Relaxed surfaces of LiInS2 (R-3m)

Miller indices refer to the conventional cell with roughly a = 3.7 Å, c = 18.4 Å. A slab's termination, or an adsorbate's site, needn't be the most stable one. Unless it was free, the lattice is the bulk crystal's, which may come from another functional.

A (10-14) slab (6 In, 6 Li and 12 S atoms), relaxed in r2SCAN+rVV10:
24
Lattice="3.7353 0 0 0 7.4988 0 0 0 27.612" pbc="T T F"
S 0 3.857 7.053
S 0 7.412 7.181
Li 1.868 2.002 7.288
In 1.868 5.562 7.374
Li 0 3.749 9.704
In 0 0.025 9.812
S 1.868 1.868 9.829
S 1.868 5.667 9.923
S 0 0.066 12.449
In 1.868 1.904 12.488
S 0 3.735 12.496
Li 1.868 5.637 12.522
Li 0 0.001 15.09
S 1.868 1.903 15.116
In 0 3.734 15.124
S 1.868 5.572 15.163
S 0 7.47 17.689
S 0 3.77 17.783
In 1.868 5.614 17.8
Li 1.868 1.89 17.908
In 0 0.077 20.238
Li 0 3.636 20.324
S 1.868 5.725 20.431
S 1.868 1.782 20.559

A (10-17) slab (14 In, 14 Li and 28 S atoms), relaxed in r2SCAN+rVV10:
56
Lattice="7.4706 0 0 -1.8676 9.7263 0 0 0 28.6213" pbc="T T F"
Li 5.602 9.238 7.499
S -0.015 7.722 7.712
S 3.753 7.712 7.707
In 1.867 6.023 8.416
In 5.606 6.02 8.433
S 0.01 4.295 8.554
S 3.728 4.296 8.575
Li 1.895 2.633 9.324
Li 5.571 2.621 9.323
S -0.003 0.694 9.639
S 3.738 0.689 9.734
In 0.018 8.629 10.182
In 3.718 8.625 10.182
S 1.869 6.859 10.822
S 5.603 6.881 10.836
Li -0.002 4.954 11.142
Li 3.739 4.968 11.15
S 1.856 3.204 11.773
S 5.615 3.207 11.768
In 3.736 1.404 12.235
In 0 1.418 12.266
S -0.016 9.371 12.717
S 3.752 9.371 12.724
Li 1.865 7.526 13.334
Li 5.606 7.537 13.327
S 0.002 5.697 13.845
S 3.733 5.701 13.866
In 1.868 3.922 14.312
In 5.603 3.925 14.309
S -0.002 2.149 14.776
S 3.737 2.146 14.755
Li 1.865 0.309 15.295
Li 5.606 0.32 15.287
S 1.851 8.202 15.897
S 5.619 8.202 15.904
In 0 6.428 16.355
In 3.735 6.442 16.387
S 5.615 4.642 16.849
S 1.856 4.639 16.853
Li 0.002 2.893 17.479
Li 3.731 2.879 17.472
S 1.868 0.965 17.785
S 5.602 0.988 17.8
In 1.885 8.947 18.439
In 5.585 8.944 18.439
S 3.732 7.157 18.887
S 0.003 7.153 18.983
Li 1.899 5.225 19.299
Li 5.575 5.213 19.298
S 3.742 3.55 20.047
S -0.01 3.552 20.068
In 1.865 1.826 20.189
In 5.603 1.824 20.205
S 0.015 0.124 20.909
S 3.718 0.134 20.914
Li 0.001 8.334 21.122

A (0001) slab (6 In, 6 Li and 12 S atoms), relaxed in r2SCAN+rVV10:
24
Lattice="3.7353 0 0 0 6.4697 0 0 0 32.7428" pbc="T T F"
Li 0 0.028 7.768
S 1.868 5.393 8.699
S 0 2.17 8.759
In 1.868 1.107 10.218
In 0 4.289 10.255
S 0 6.45 11.719
S 1.868 3.25 11.755
Li 0 2.147 13.317
Li 1.868 5.407 13.292
S 1.868 1.078 14.867
S 0 4.316 14.879
In 0 0 16.371
In 1.868 3.235 16.371
S 0 2.153 17.864
S 1.868 5.392 17.876
Li 0 4.323 19.426
Li 1.868 1.062 19.45
S 0 0.02 21.024
S 1.868 3.22 20.987
In 0 2.18 22.488
In 1.868 5.363 22.524
S 1.868 1.077 24.044
S 0 4.3 23.983
Li 0 6.442 24.975

A (1 0 -1 10) slab (7 In, 7 Li and 14 S atoms), relaxed in r2SCAN+rVV10:
28
Lattice="3.7353 0 0 0 12.4056 0 0 0 25.475" pbc="T T F"
S 0 2.065 7.237
In 1.868 0.549 8.158
Li 0 6.49 8.34
S 1.868 5.089 8.68
S 0 11.24 8.662
In 0 3.31 9.462
Li 1.868 9.84 9.657
S 0 7.927 10.293
S 1.868 1.73 10.459
Li 0 12.367 11.012
In 1.868 6.178 11.066
S 0 4.531 11.796
S 1.868 10.7 12.042
Li 1.868 2.812 12.738
In 0 9.015 12.738
S 1.868 7.329 13.433
S 0 1.093 13.679
In 1.868 11.851 14.409
Li 0 5.662 14.463
S 1.868 3.893 15.016
S 0 10.102 15.182
Li 1.868 8.189 15.818
In 0 2.313 16.013
S 1.868 0.534 16.795
S 0 6.789 16.813
Li 0 11.539 17.135
In 1.868 5.074 17.317
S 0 3.558 18.238
